Relaxed surfaces of Zr3GeO8 (I-42m)

Miller indices refer to the conventional cell with roughly a = 5.0 Å, c = 10.5 Å. A slab's termination, or an adsorbate's site, needn't be the most stable one. Unless it was free, the lattice is the bulk crystal's, which may come from another functional.

A (001) slab with H2O added as an adsorbate (Ge2H2O17Zr6), relaxed in r2SCAN with the first 16 atoms held:
27
Lattice="5.0149 0 0 0 5.0149 0 0 0 24.7471" pbc="T T F"
O 3.667 1.348 6.252
O 1.348 3.667 6.252
Zr 2.507 0 7.199
Zr 0 2.507 7.199
O 1.004 1.004 8.09
O 4.011 4.011 8.09
O 3.588 1.427 8.924
O 1.427 3.588 8.924
Zr 0 0 9.82
Ge 2.507 2.507 9.82
O 1.438 1.438 10.75
O 3.577 3.577 10.75
O 4.032 0.983 11.497
O 0.983 4.032 11.497
Zr 2.507 0 12.443
Zr 0 2.507 12.443
O 1.535 1.531 13.356
O 3.484 3.481 13.355
O 1.094 3.92 14.158
O 3.932 1.083 14.278
Zr 2.484 2.529 15.042
Ge 0.024 4.989 15.14
O 1.21 1.016 15.949
O 3.997 3.805 15.95
H 0.648 3.249 17.01
O 1.613 3.398 16.966
H 1.763 4.363 17.011

A (001) slab with H2O added as an adsorbate (Ge2H2O17Zr6), relaxed in r2SCAN with the first 16 atoms held:
27
Lattice="5.0149 0 0 0 5.0149 0 0 0 24.7471" pbc="T T F"
O 1.166 1.166 6.312
O 3.849 3.849 6.312
Ge 0 0 7.009
Zr 2.507 2.507 7.24
O 3.937 1.078 7.977
O 1.078 3.937 7.977
O 1.546 1.546 8.916
O 3.469 3.469 8.916
Zr 2.507 0 9.804
Zr 0 2.507 9.804
O 4.032 0.983 10.75
O 0.983 4.032 10.75
O 1.438 1.438 11.497
O 3.577 3.577 11.497
Zr 0 0 12.427
Ge 2.507 2.507 12.427
O 3.552 1.381 13.305
O 1.48 3.62 13.35
O 0.981 1.056 14.098
O 4.067 3.995 14.206
Zr 2.531 0.062 14.953
Zr 0.09 2.516 15.159
O 3.592 1.445 15.987
O 1.357 3.861 16.041
O 1.092 1.408 16.974
H 0.978 0.441 17.071
H 2.04 1.627 17.08

A (001) slab with H2O added as an adsorbate (Ge2H2O17Zr6), relaxed in r2SCAN with the first 16 atoms held:
27
Lattice="5.0149 0 0 0 5.0149 0 0 0 24.7471" pbc="T T F"
O 1.166 1.166 6.312
O 3.849 3.849 6.312
Ge 0 0 7.009
Zr 2.507 2.507 7.24
O 3.937 1.078 7.977
O 1.078 3.937 7.977
O 1.546 1.546 8.916
O 3.469 3.469 8.916
Zr 2.507 0 9.804
Zr 0 2.507 9.804
O 4.032 0.983 10.75
O 0.983 4.032 10.75
O 1.438 1.438 11.497
O 3.577 3.577 11.497
Zr 0 0 12.427
Ge 2.507 2.507 12.427
O 3.542 1.354 13.274
O 1.487 3.613 13.368
O 0.98 1.067 14.126
O 4.085 3.995 14.199
Zr 2.568 0.097 14.949
Zr 0.144 2.567 15.17
O 3.523 1.544 15.92
O 1.344 3.941 16.063
H 0.938 0.373 17.015
O 0.737 1.325 17.191
H 4.809 1.29 17.424
